Relaxed point defects in BaBi2O4 (C2/m)

Each is one defect in a periodic cell, named by the atoms that it adds and removes. Nearby atoms may have rearranged, and its site needn't be the most stable one. Unless it was free, the lattice is the bulk crystal's, which may come from another functional.

Sn in place of one Bi atom (Ba8Bi15O32Sn, charge -1), loosely relaxed in HSE06:
56
Lattice="0.4876 -8.8505 -6.0565 -0.4876 -8.8505 6.0565 -9.3063 -2.2126 -6.5615" pbc="T T T"
Ba -3.9 -8.899 -7.896
Bi -7.297 -15.491 -7.558
Bi -7.292 -6.583 -7.561
Bi -7.33 -11.06 -7.545
O -5.332 -11.053 -7.257
O -5.284 -6.68 -7.33
O -7.466 -13.275 -6.924
O -7.497 -8.831 -6.929
O -7.17 -4.42 -6.808
O -1.301 -11.067 -5.77
O -7.76 -15.499 -5.458
O -7.755 -6.62 -5.455
O -7.741 -2.216 -5.461
O -7.801 -11.05 -5.448
O -3.512 -13.249 -5.267
O -3.499 -8.884 -5.278
Bi -1.477 -8.921 -5.094
Bi -8.041 -17.714 -4.887
Bi -8.116 -13.287 -4.872
Bi -8.079 -8.825 -4.886
Bi -8.008 -4.415 -4.853
Ba -4.862 -15.489 -4.696
Ba -4.916 -11.062 -4.675
Ba -4.84 -6.641 -4.727
O -6.259 -17.718 -3.903
O -6.299 -8.824 -3.889
O -6.352 -13.284 -3.832
O -6.261 -4.422 -3.809
O -3.026 -15.49 -2.676
O -2.999 -11.07 -2.71
O -3.021 -6.618 -2.686
O -3.034 -2.22 -2.695
Ba -4.42 -13.285 -1.858
Ba -4.389 -8.827 -1.864
Ba -4.394 -4.388 -1.821
Sn -1.258 -2.215 -1.778
Bi -1.242 -15.529 -1.691
Bi -1.229 -11.068 -1.708
Bi -1.24 -6.591 -1.688
Bi -7.774 -11.103 -1.509
O -5.76 -11.022 -1.3
O -5.783 -6.642 -1.229
O -1.588 -17.696 -1.133
O -1.508 -13.277 -1.121
O -1.517 -8.856 -1.125
O -1.587 -4.44 -1.123
O -7.962 -8.863 -0.879
O -1.856 -11.066 0.32
O -1.81 -15.489 0.358
O -1.809 -6.643 0.36
O -3.971 -13.29 0.717
O -3.968 -8.832 0.727
Bi -1.961 -13.278 0.984
Bi -1.956 -8.851 0.984
Bi -1.975 -4.359 0.971
Ba -5.302 -11.06 1.319

Y in place of one Ba atom (Ba7Bi16O32Y, charge +1), loosely relaxed in r2SCAN+rVV10:
56
Lattice="0.4876 -8.8505 -6.0565 -0.4876 -8.8505 6.0565 -9.3063 -2.2126 -6.5615" pbc="T T T"
Ba -3.977 -8.862 -7.896
Bi -7.32 -15.53 -7.519
Bi -7.317 -11.066 -7.546
Bi -7.328 -6.592 -7.538
O -5.296 -6.63 -7.395
O -5.308 -11.059 -7.253
O -7.365 -13.293 -6.885
O -7.401 -8.829 -6.91
O -7.472 -4.391 -6.924
O -1.603 -11.068 -5.792
O -8.222 -2.207 -5.644
O -7.631 -15.538 -5.378
O -7.83 -11.056 -5.439
O -7.624 -6.583 -5.395
O -3.588 -13.307 -5.275
O -3.597 -8.815 -5.284
Bi -1.569 -8.853 -5.062
Bi -8.057 -8.814 -4.865
Bi -7.978 -4.312 -4.854
Bi -7.968 -17.816 -4.837
Bi -8.034 -13.299 -4.842
Ba -4.828 -15.549 -4.734
Ba -4.88 -11.058 -4.716
Ba -4.832 -6.582 -4.74
O -6.08 -18.212 -4.083
O -6.089 -3.929 -4.095
O -6.285 -13.245 -3.77
O -6.32 -8.876 -3.78
O -3.133 -2.216 -2.906
O -2.995 -15.467 -2.766
O -3.007 -6.648 -2.77
O -2.997 -11.066 -2.68
Ba -4.399 -13.266 -1.851
Ba -4.408 -8.863 -1.851
Ba -4.473 -4.413 -1.839
Bi -1.375 -2.206 -1.751
Bi -1.263 -15.501 -1.677
Bi -1.191 -11.067 -1.698
Bi -1.272 -6.638 -1.687
Bi -7.745 -11.057 -1.533
O -5.775 -6.648 -1.327
O -1.646 -17.709 -1.146
O -1.529 -13.27 -1.086
O -1.538 -8.868 -1.095
O -1.613 -4.423 -1.139
O -5.791 -11.071 -0.845
O -7.913 -8.879 -0.839
O -2.022 -15.474 0.332
O -2.052 -6.657 0.314
O -1.67 -11.067 0.401
O -3.998 -13.022 0.785
O -4.003 -9.113 0.774
Bi -1.968 -13.257 1.028
Bi -1.97 -8.878 1.019
Bi -2.059 -4.429 0.991
Y -5.116 -11.064 1.293

Y in place of one Ba atom (Ba7Bi16O32Y, charge +1), relaxed in HSE06:
56
Lattice="0.4876 -8.8505 -6.0565 -0.4876 -8.8505 6.0565 -9.3063 -2.2126 -6.5615" pbc="T T T"
Ba -4.015 -8.866 -7.894
Bi -7.339 -15.526 -7.469
Bi -7.345 -11.065 -7.487
Bi -7.349 -6.595 -7.486
O -5.329 -6.631 -7.373
O -5.344 -11.059 -7.228
O -7.415 -13.291 -6.862
O -7.444 -8.83 -6.879
O -7.496 -4.39 -6.899
O -1.551 -11.069 -5.818
O -8.193 -2.207 -5.599
O -7.823 -11.055 -5.398
O -7.613 -6.58 -5.359
O -7.616 -15.538 -5.344
O -3.554 -13.307 -5.305
O -3.564 -8.816 -5.31
Bi -1.548 -8.855 -5.113
Bi -7.929 -17.821 -4.816
Bi -8.011 -13.299 -4.815
Bi -8.023 -8.816 -4.83
Bi -7.939 -4.306 -4.833
Ba -4.8 -15.539 -4.741
Ba -4.848 -11.058 -4.716
Ba -4.807 -6.591 -4.748
O -6.044 -18.206 -4.101
O -6.053 -3.932 -4.114
O -6.242 -13.24 -3.812
O -6.27 -8.878 -3.812
O -3.184 -2.216 -2.879
O -3.046 -15.471 -2.731
O -3.059 -6.65 -2.737
O -3.045 -11.067 -2.638
Ba -4.428 -13.271 -1.846
Ba -4.435 -8.858 -1.845
Ba -4.508 -4.41 -1.842
Bi -1.407 -2.207 -1.787
Bi -1.294 -15.502 -1.708
Bi -1.225 -11.068 -1.723
Bi -1.302 -6.639 -1.722
Bi -7.755 -11.056 -1.479
O -5.806 -6.642 -1.304
O -1.659 -17.711 -1.181
O -1.631 -4.424 -1.183
O -1.54 -13.271 -1.122
O -1.549 -8.868 -1.13
O -5.807 -11.07 -0.829
O -7.941 -8.877 -0.816
O -1.972 -15.476 0.312
O -2.005 -6.657 0.29
O -1.64 -11.067 0.374
O -3.967 -13.017 0.767
O -3.972 -9.12 0.757
Bi -2.036 -4.43 0.931
Bi -1.948 -13.253 0.975
Bi -1.95 -8.882 0.968
Y -5.107 -11.065 1.285

Y in place of one Ba atom (Ba7Bi16O32Y, atomic moments summing to 0.6 μB), relaxed in HSE06:
56
Lattice="0.4876 -8.8505 -6.0565 -0.4876 -8.8505 6.0565 -9.3063 -2.2126 -6.5615" pbc="T T T"
O -7.713 -11.055 -11.638
Ba -3.996 -8.864 -7.894
Bi -7.362 -15.509 -7.457
Bi -7.364 -11.061 -7.478
Bi -7.366 -6.595 -7.479
O -5.336 -6.638 -7.379
O -5.351 -11.055 -7.234
O -7.499 -8.822 -6.863
O -7.531 -4.387 -6.884
O -7.458 -13.283 -6.84
O -1.518 -11.069 -5.848
O -7.827 -11.046 -5.381
O -7.637 -15.532 -5.328
O -3.544 -13.307 -5.304
O -3.554 -8.816 -5.312
O -7.616 -6.576 -5.344
Bi -1.526 -8.858 -5.13
Bi -7.949 -17.813 -4.788
Bi -8.038 -13.289 -4.772
Bi -8.043 -8.808 -4.793
Ba -4.811 -6.597 -4.754
Bi -7.952 -4.306 -4.8
Ba -4.825 -15.526 -4.738
Ba -4.857 -11.055 -4.721
O -6.047 -18.205 -4.099
O -6.048 -3.929 -4.106
O -6.235 -13.242 -3.808
O -6.254 -8.872 -3.82
O -3.193 -2.207 -2.894
O -3.058 -15.467 -2.736
O -3.076 -6.639 -2.733
O -3.066 -11.058 -2.639
Ba -4.427 -13.269 -1.843
Bi -1.214 -11.059 -1.769
Ba -4.438 -8.85 -1.84
Bi -1.29 -6.642 -1.755
Ba -4.494 -4.406 -1.841
Bi -1.381 -2.204 -1.835
Bi -1.281 -15.498 -1.74
Bi -7.784 -11.054 -1.47
O -5.819 -6.628 -1.301
O -1.641 -17.708 -1.203
O -1.619 -4.425 -1.205
O -1.543 -13.263 -1.141
O -1.552 -8.866 -1.147
O -5.818 -11.068 -0.833
O -7.981 -8.871 -0.804
O -1.942 -15.473 0.296
O -1.959 -6.652 0.278
O -1.603 -11.062 0.351
O -3.964 -13.001 0.764
O -3.974 -9.118 0.758
Bi -2.016 -4.428 0.91
Bi -1.933 -13.244 0.961
Bi -1.938 -8.883 0.961
Y -5.12 -11.059 1.285

Lu in place of one Ba atom (Ba7Bi16LuO32, charge +1), loosely relaxed in r2SCAN+rVV10:
56
Lattice="0.4876 -8.8505 -6.0565 -0.4876 -8.8505 6.0565 -9.3063 -2.2126 -6.5615" pbc="T T T"
Ba -3.985 -8.871 -7.911
Bi -7.322 -15.532 -7.508
Bi -7.321 -11.067 -7.534
Bi -7.331 -6.589 -7.528
O -5.299 -6.636 -7.401
O -5.315 -11.057 -7.239
O -7.367 -13.295 -6.877
O -7.408 -8.827 -6.905
O -7.448 -4.385 -6.913
O -1.612 -11.068 -5.805
O -8.248 -2.206 -5.654
O -7.617 -15.542 -5.365
O -7.838 -11.056 -5.429
O -7.614 -6.577 -5.383
O -3.591 -13.306 -5.287
O -3.599 -8.817 -5.295
Bi -1.571 -8.853 -5.072
Bi -8.054 -8.811 -4.858
Bi -7.947 -17.831 -4.827
Bi -8.03 -13.302 -4.832
Bi -7.959 -4.296 -4.845
Ba -4.815 -15.546 -4.739
Ba -4.877 -11.058 -4.713
Ba -4.822 -6.586 -4.744
O -6.058 -18.264 -4.093
O -6.068 -3.878 -4.104
O -6.277 -13.243 -3.766
O -6.316 -8.878 -3.777
O -3.15 -2.216 -2.927
O -2.998 -15.459 -2.771
O -3.012 -6.653 -2.775
O -3.002 -11.067 -2.676
Ba -4.48 -4.403 -1.856
Ba -4.405 -13.264 -1.837
Ba -4.412 -8.865 -1.841
Bi -1.391 -2.205 -1.766
Bi -1.271 -15.496 -1.677
Bi -1.19 -11.069 -1.705
Bi -1.281 -6.643 -1.689
Bi -7.732 -11.055 -1.526
O -5.777 -6.642 -1.333
O -1.655 -17.707 -1.158
O -1.619 -4.425 -1.151
O -1.538 -13.265 -1.086
O -1.545 -8.874 -1.096
O -5.785 -11.07 -0.811
O -7.891 -8.882 -0.827
O -2.042 -15.469 0.327
O -2.07 -6.663 0.308
O -1.637 -11.068 0.403
O -4.001 -12.988 0.791
O -4.005 -9.15 0.777
Bi -1.973 -13.247 1.029
Bi -1.973 -8.889 1.019
Bi -2.063 -4.43 0.977
Lu -5.111 -11.066 1.284

Lu in place of one Ba atom (Ba7Bi16LuO32, charge +1), relaxed in HSE06:
56
Lattice="0.4876 -8.8505 -6.0565 -0.4876 -8.8505 6.0565 -9.3063 -2.2126 -6.5615" pbc="T T T"
Ba -4.02 -8.874 -7.905
Bi -7.339 -15.527 -7.459
Bi -7.35 -11.066 -7.476
Bi -7.351 -6.593 -7.476
O -5.331 -6.638 -7.378
O -5.351 -11.058 -7.216
O -7.415 -13.293 -6.854
O -7.451 -8.828 -6.873
O -7.476 -4.386 -6.891
O -1.558 -11.07 -5.83
O -8.216 -2.205 -5.607
O -7.83 -11.055 -5.388
O -7.601 -15.541 -5.332
O -3.554 -13.304 -5.314
O -3.567 -8.819 -5.319
O -7.602 -6.576 -5.348
Bi -1.55 -8.854 -5.123
Bi -7.913 -17.833 -4.809
Bi -8.006 -13.302 -4.807
Bi -8.023 -8.814 -4.822
Ba -4.798 -6.599 -4.751
Bi -7.924 -4.292 -4.827
Ba -4.789 -15.531 -4.745
Ba -4.843 -11.059 -4.712
O -6.03 -18.242 -4.105
O -6.039 -3.894 -4.118
O -6.235 -13.237 -3.808
O -6.267 -8.881 -3.808
O -3.197 -2.216 -2.893
O -3.049 -15.464 -2.736
O -3.064 -6.656 -2.742
O -3.047 -11.068 -2.634
Ba -4.514 -4.401 -1.853
Ba -4.433 -13.269 -1.837
Ba -4.439 -8.86 -1.836
Bi -1.419 -2.207 -1.799
Bi -1.301 -15.498 -1.708
Bi -1.223 -11.069 -1.729
Bi -1.309 -6.644 -1.725
Bi -7.748 -11.055 -1.476
O -5.806 -6.637 -1.308
O -1.665 -17.71 -1.191
O -1.635 -4.425 -1.194
O -1.548 -13.267 -1.123
O -1.555 -8.873 -1.132
O -5.805 -11.068 -0.807
O -7.925 -8.88 -0.807
O -1.991 -15.472 0.308
O -2.02 -6.661 0.284
O -1.609 -11.067 0.375
O -3.97 -12.991 0.769
O -3.973 -9.145 0.757
Bi -2.037 -4.431 0.92
Bi -1.953 -13.244 0.975
Bi -1.952 -8.892 0.967
Lu -5.107 -11.063 1.278

Lu in place of one Ba atom (Ba7Bi16LuO32, atomic moments summing to 0.6 μB), loosely relaxed in HSE06:
56
Lattice="0.4876 -8.8505 -6.0565 -0.4876 -8.8505 6.0565 -9.3063 -2.2126 -6.5615" pbc="T T T"
O -7.738 -11.054 -11.649
Ba -4.004 -8.874 -7.908
Bi -7.37 -11.061 -7.466
Bi -7.366 -6.591 -7.469
Bi -7.361 -15.51 -7.447
O -5.336 -6.645 -7.384
O -5.359 -11.053 -7.221
O -7.503 -8.819 -6.857
O -7.506 -4.383 -6.874
O -7.454 -13.284 -6.832
O -1.531 -11.069 -5.861
O -7.837 -11.045 -5.372
O -7.624 -15.536 -5.317
O -3.548 -13.304 -5.314
O -3.559 -8.821 -5.321
O -7.604 -6.571 -5.333
Bi -1.53 -8.86 -5.14
Bi -7.931 -17.825 -4.783
Bi -8.036 -13.292 -4.764
Bi -8.041 -8.803 -4.786
Ba -4.799 -6.606 -4.76
Bi -7.933 -4.291 -4.793
Ba -4.814 -15.519 -4.743
Ba -4.854 -11.056 -4.716
O -6.03 -18.241 -4.106
O -6.031 -3.887 -4.11
O -6.231 -13.239 -3.802
O -6.251 -8.873 -3.815
O -3.206 -2.208 -2.91
O -3.061 -15.462 -2.742
O -3.08 -6.644 -2.739
O -3.068 -11.06 -2.635
Ba -4.501 -4.397 -1.854
Ba -4.432 -13.267 -1.833
Bi -1.211 -11.061 -1.774
Ba -4.442 -8.853 -1.831
Bi -1.298 -6.647 -1.756
Bi -1.394 -2.204 -1.849
Bi -1.292 -15.495 -1.738
Bi -7.773 -11.053 -1.467
O -5.819 -6.624 -1.306
O -1.648 -17.707 -1.213
O -1.623 -4.427 -1.215
O -1.55 -13.26 -1.142
O -1.557 -8.872 -1.148
O -5.814 -11.067 -0.808
O -7.961 -8.874 -0.796
O -1.97 -15.47 0.291
O -1.98 -6.657 0.272
O -1.572 -11.064 0.353
O -3.966 -12.971 0.767
O -3.974 -9.147 0.76
Bi -2.021 -4.428 0.899
Bi -1.937 -13.236 0.961
Bi -1.94 -8.892 0.96
Lu -5.114 -11.058 1.279

Nb in place of one Bi atom (Ba8Bi15NbO32, charge +2), loosely relaxed in r2SCAN+rVV10:
56
Lattice="0.4876 -8.8505 -6.0565 -0.4876 -8.8505 6.0565 -9.3063 -2.2126 -6.5615" pbc="T T T"
Ba -3.85 -8.856 -7.904
Bi -7.223 -6.758 -7.816
Bi -7.24 -15.412 -7.563
Bi -7.202 -11.144 -7.581
O -5.226 -6.599 -7.44
O -5.188 -11.066 -7.301
O -7.275 -8.776 -6.932
O -7.276 -13.273 -6.839
O -7.679 -6.235 -5.771
O -7.709 -2.599 -5.743
O -1.246 -11.066 -5.463
O -7.775 -10.984 -5.453
O -7.805 -15.56 -5.437
O -3.551 -8.875 -5.263
O -3.531 -13.247 -5.193
Bi -8.082 -8.853 -4.964
Bi -8.083 -17.702 -4.939
Bi -1.554 -8.826 -4.897
Bi -8.157 -13.274 -4.794
Ba -4.902 -6.629 -4.766
Ba -4.899 -15.474 -4.655
Ba -4.916 -11.069 -4.652
Bi -8.157 -4.433 -4.693
O -6.389 -17.748 -3.79
O -6.412 -8.803 -3.781
O -6.43 -13.284 -3.706
O -6.373 -4.42 -3.69
O -2.869 -15.526 -2.739
O -2.91 -11.025 -2.726
O -2.939 -6.638 -2.736
O -2.602 -2.208 -2.687
O -9.305 -13.275 -2.376
Ba -4.27 -13.276 -1.876
Ba -4.385 -8.839 -1.811
Ba -4.345 -4.452 -1.799
Bi -7.741 -10.945 -1.738
Bi -1.174 -15.509 -1.599
Bi -1.191 -11.039 -1.621
Bi -1.222 -6.642 -1.624
O -5.752 -11.139 -1.354
Nb -1.303 -2.216 -1.354
O -5.722 -6.628 -1.206
O -1.468 -13.308 -1.054
O -1.507 -17.883 -0.973
O -1.507 -8.814 -1.045
O -1.516 -4.247 -0.982
O -7.776 -8.923 -0.856
O -1.929 -15.53 0.386
O -1.965 -11.059 0.371
O -1.956 -6.597 0.37
O -4.025 -13.269 0.789
O -4.044 -8.868 0.842
Bi -2.006 -13.259 1.069
Bi -2.022 -8.86 1.087
Bi -2.01 -4.465 1.155
Ba -5.409 -11.089 1.289

Nb in place of one Bi atom (Ba8Bi15NbO32), loosely relaxed in r2SCAN+rVV10:
56
Lattice="0.4876 -8.8505 -6.0565 -0.4876 -8.8505 6.0565 -9.3063 -2.2126 -6.5615" pbc="T T T"
Ba -4.003 -8.747 -7.827
Bi -7.214 -15.406 -7.681
Bi -7.206 -11.18 -7.638
O -5.177 -11.041 -7.379
Bi -7.381 -6.579 -7.387
O -5.329 -6.577 -7.178
O -7.11 -13.3 -6.917
O -7.424 -8.855 -6.914
O -7.64 -15.514 -5.543
O -7.681 -11.13 -5.515
O -1.358 -11.031 -5.548
O -7.738 -2.145 -5.496
O -3.491 -13.266 -5.301
O -7.817 -6.777 -5.259
O -3.558 -8.855 -5.184
Bi -8.058 -4.41 -4.959
Bi -8.036 -17.641 -4.892
Bi -8.048 -13.318 -4.855
Bi -8.088 -8.969 -4.864
Bi -1.545 -8.838 -4.895
Ba -4.862 -15.479 -4.775
Ba -4.91 -11.116 -4.723
Ba -4.963 -6.653 -4.582
O -6.251 -17.676 -3.876
O -6.345 -8.988 -3.752
O -6.327 -4.391 -3.761
O -6.323 -13.307 -3.727
O -9.578 -13.114 -2.778
O -2.866 -11.107 -2.754
O -2.99 -15.495 -2.685
O -2.873 -6.636 -2.712
O -2.812 -2.177 -2.698
Ba -4.313 -8.916 -1.862
Ba -4.369 -4.45 -1.855
Ba -4.376 -13.292 -1.789
Bi -1.135 -11.108 -1.65
Bi -1.225 -15.527 -1.635
Bi -7.762 -10.922 -1.55
Bi -1.138 -6.637 -1.618
Nb -1.426 -2.163 -1.47
O -5.674 -6.7 -1.387
O -5.746 -11.079 -1.217
O -1.487 -13.33 -1.06
O -1.423 -8.829 -1.08
O -1.584 -17.846 -1.003
O -1.454 -4.191 -1.029
O -7.94 -8.823 -0.937
O -1.893 -15.536 0.386
O -1.929 -11.078 0.368
O -1.853 -6.571 0.377
O -3.967 -8.857 0.762
O -4.004 -13.294 0.866
Bi -1.955 -8.893 1.04
Bi -1.98 -13.289 1.074
Bi -1.977 -4.393 1.112
Ba -5.388 -11.05 1.387

Nb in place of one Bi atom (Ba8Bi15NbO32, charge +1, atomic moments summing to 0.7 μB), loosely relaxed in r2SCAN+rVV10:
56
Lattice="0.4876 -8.8505 -6.0565 -0.4876 -8.8505 6.0565 -9.3063 -2.2126 -6.5615" pbc="T T T"
Ba -3.905 -8.803 -7.862
Bi -7.219 -15.373 -7.631
Bi -7.184 -11.22 -7.636
Bi -7.291 -6.843 -7.632
O -5.158 -11.067 -7.376
O -5.295 -6.607 -7.268
O -7.31 -8.909 -6.952
O -7.129 -13.288 -6.827
O -7.74 -2.196 -5.615
O -7.716 -15.503 -5.49
O -7.717 -11.073 -5.503
O -1.319 -11.043 -5.504
O -7.772 -6.67 -5.535
O -3.506 -13.259 -5.279
O -3.58 -8.854 -5.205
Bi -8.059 -17.663 -4.923
Bi -8.101 -8.922 -4.932
Bi -1.569 -8.814 -4.889
Bi -8.074 -4.384 -4.945
Bi -8.081 -13.29 -4.797
Ba -4.889 -15.465 -4.744
Ba -4.912 -11.107 -4.71
Ba -4.969 -6.648 -4.64
O -6.332 -17.672 -3.805
O -6.346 -13.287 -3.709
O -6.43 -8.947 -3.721
O -6.399 -4.382 -3.712
O -2.952 -15.494 -2.711
O -2.897 -11.085 -2.737
O -2.882 -6.652 -2.743
O -2.659 -2.187 -2.713
O -9.385 -13.176 -2.465
Ba -4.355 -13.285 -1.811
Ba -4.337 -8.884 -1.842
Ba -4.317 -4.448 -1.849
Bi -7.734 -10.808 -1.672
Bi -1.223 -15.51 -1.615
Bi -1.168 -11.096 -1.639
Bi -1.175 -6.663 -1.616
Nb -1.347 -2.183 -1.393
O -5.755 -11.091 -1.256
O -5.68 -6.651 -1.346
O -1.475 -8.833 -1.064
O -1.579 -17.853 -0.984
O -1.508 -13.321 -1.05
O -1.472 -4.219 -1.006
O -7.821 -8.779 -0.902
O -1.937 -15.526 0.388
O -1.964 -11.073 0.366
O -1.907 -6.591 0.372
O -4.011 -8.86 0.8
O -4.045 -13.284 0.865
Bi -2.016 -13.277 1.083
Bi -1.994 -8.893 1.064
Bi -1.993 -4.433 1.128
Ba -5.409 -11.045 1.362

Nb in place of one Bi atom (Ba8Bi15NbO32, charge +2), loosely relaxed in HSE06:
56
Lattice="0.4876 -8.8505 -6.0565 -0.4876 -8.8505 6.0565 -9.3063 -2.2126 -6.5615" pbc="T T T"
Ba -3.865 -8.862 -7.9
Bi -7.24 -6.769 -7.765
Bi -7.21 -11.14 -7.551
Bi -7.25 -15.409 -7.527
O -5.254 -6.611 -7.423
O -5.211 -11.07 -7.282
O -7.322 -8.771 -6.919
O -7.323 -13.27 -6.849
O -7.676 -6.218 -5.745
O -7.717 -2.62 -5.716
O -1.224 -11.068 -5.455
O -7.795 -15.555 -5.425
O -7.755 -10.985 -5.445
O -3.523 -8.871 -5.286
O -3.507 -13.252 -5.209
Bi -8.057 -17.677 -4.907
Bi -8.051 -8.873 -4.934
Bi -1.536 -8.818 -4.936
Bi -8.126 -13.269 -4.793
Ba -4.865 -6.623 -4.775
Ba -4.865 -15.481 -4.653
Ba -4.877 -11.064 -4.652
Bi -8.118 -4.435 -4.647
O -6.345 -17.754 -3.827
O -6.384 -13.283 -3.762
O -6.361 -8.793 -3.824
O -6.324 -4.42 -3.711
O -2.921 -15.533 -2.696
O -2.977 -11.024 -2.681
O -2.987 -6.631 -2.693
O -2.618 -2.213 -2.659
O -9.339 -13.278 -2.391
Ba -4.314 -13.275 -1.878
Ba -4.415 -8.829 -1.809
Ba -4.361 -4.454 -1.783
Bi -1.23 -11.037 -1.66
Bi -7.768 -10.937 -1.684
Bi -1.208 -15.508 -1.617
Bi -1.253 -6.643 -1.641
O -5.789 -11.127 -1.332
Nb -1.312 -2.218 -1.341
O -5.75 -6.62 -1.179
O -1.485 -13.307 -1.092
O -1.517 -8.815 -1.078
O -1.513 -17.885 -0.981
O -1.528 -4.25 -0.987
O -7.83 -8.927 -0.84
O -1.911 -11.059 0.345
O -1.888 -15.524 0.377
O -1.917 -6.607 0.359
O -3.999 -13.263 0.759
O -4.016 -8.877 0.815
Bi -1.988 -13.249 1.018
Bi -2.005 -8.87 1.042
Bi -1.995 -4.476 1.121
Ba -5.382 -11.093 1.276

Nb in place of one Bi atom (Ba8Bi15NbO32, charge +1, atomic moments summing to 0.7 μB), loosely relaxed in HSE06:
56
Lattice="0.4876 -8.8505 -6.0565 -0.4876 -8.8505 6.0565 -9.3063 -2.2126 -6.5615" pbc="T T T"
Ba -3.928 -8.802 -7.856
Bi -7.227 -15.377 -7.596
Bi -7.189 -11.208 -7.604
Bi -7.312 -6.847 -7.571
O -5.175 -11.07 -7.363
O -5.325 -6.615 -7.249
O -7.34 -8.903 -6.932
O -7.172 -13.284 -6.841
O -7.742 -2.188 -5.564
O -7.7 -15.499 -5.478
O -7.695 -11.073 -5.494
O -1.304 -11.044 -5.5
O -7.765 -6.677 -5.49
O -3.488 -13.263 -5.299
O -3.556 -8.849 -5.229
Bi -8.028 -17.651 -4.894
Bi -8.065 -8.931 -4.902
Bi -1.557 -8.809 -4.929
Bi -8.044 -4.388 -4.917
Bi -8.045 -13.286 -4.806
Ba -4.853 -15.473 -4.747
Ba -4.882 -11.101 -4.711
Ba -4.937 -6.644 -4.649
O -6.29 -17.67 -3.832
O -6.301 -13.29 -3.759
O -6.377 -8.939 -3.756
O -6.35 -4.383 -3.751
O -2.999 -15.501 -2.669
O -2.965 -11.083 -2.698
O -2.929 -6.648 -2.704
O -2.677 -2.187 -2.697
O -9.424 -13.185 -2.479
Ba -4.4 -13.285 -1.812
Ba -4.368 -8.877 -1.839
Ba -4.338 -4.451 -1.846
Bi -1.213 -11.097 -1.677
Bi -1.257 -15.51 -1.632
Bi -7.76 -10.81 -1.599
Bi -1.205 -6.665 -1.636
Nb -1.363 -2.185 -1.386
O -5.703 -6.642 -1.324
O -5.789 -11.083 -1.226
O -1.525 -13.321 -1.083
O -1.485 -8.834 -1.099
O -1.591 -17.853 -0.993
O -1.494 -4.221 -1.018
O -7.85 -8.785 -0.88
O -1.912 -11.073 0.34
O -1.899 -15.52 0.377
O -1.873 -6.599 0.357
O -4.017 -13.279 0.837
O -3.98 -8.869 0.775
Bi -1.999 -13.269 1.036
Bi -1.973 -8.901 1.017
Bi -1.985 -4.443 1.087
Ba -5.379 -11.046 1.36

Nb in place of one Bi atom (Ba8Bi15NbO32), loosely relaxed in HSE06:
56
Lattice="0.4876 -8.8505 -6.0565 -0.4876 -8.8505 6.0565 -9.3063 -2.2126 -6.5615" pbc="T T T"
Ba -4.041 -8.744 -7.816
Bi -7.225 -15.41 -7.648
Bi -7.218 -11.164 -7.597
O -5.201 -11.042 -7.358
Bi -7.405 -6.574 -7.323
O -5.365 -6.579 -7.15
O -7.157 -13.298 -6.923
O -7.457 -8.853 -6.889
O -7.624 -15.516 -5.528
O -7.664 -11.135 -5.494
O -1.333 -11.03 -5.542
O -7.73 -2.145 -5.464
O -3.474 -13.268 -5.323
O -3.537 -8.851 -5.202
O -7.805 -6.783 -5.213
Bi -8.001 -17.638 -4.876
Bi -8.01 -13.319 -4.86
Bi -1.534 -8.833 -4.932
Bi -8.028 -4.41 -4.924
Ba -4.823 -15.489 -4.784
Bi -8.06 -8.973 -4.841
Ba -4.882 -11.113 -4.717
Ba -4.934 -6.647 -4.582
O -6.208 -17.675 -3.911
O -6.275 -13.316 -3.774
O -6.305 -8.99 -3.784
O -6.27 -4.387 -3.798
O -2.931 -11.107 -2.712
O -2.913 -6.63 -2.671
O -2.836 -2.174 -2.677
O -3.044 -15.501 -2.641
Ba -4.339 -8.907 -1.864
Ba -4.393 -4.45 -1.857
Ba -4.421 -13.293 -1.786
Bi -1.266 -15.531 -1.652
Bi -1.174 -11.111 -1.69
Bi -1.164 -6.637 -1.636
Bi -7.779 -10.92 -1.498
Nb -1.446 -2.163 -1.462
O -5.699 -6.691 -1.372
O -5.775 -11.067 -1.197
O -1.5 -13.331 -1.097
O -1.429 -8.829 -1.116
O -1.613 -17.845 -1.013
O -1.481 -4.192 -1.043
O -7.962 -8.832 -0.919
O -1.87 -11.078 0.339
O -1.856 -15.53 0.374
O -1.817 -6.575 0.361
O -3.93 -8.863 0.732
O -3.968 -13.29 0.836
Bi -1.956 -13.284 1.024
Bi -1.928 -8.9 0.991
Bi -1.969 -4.402 1.071
Ba -5.356 -11.051 1.382
O -0.312 -10.907 3.782
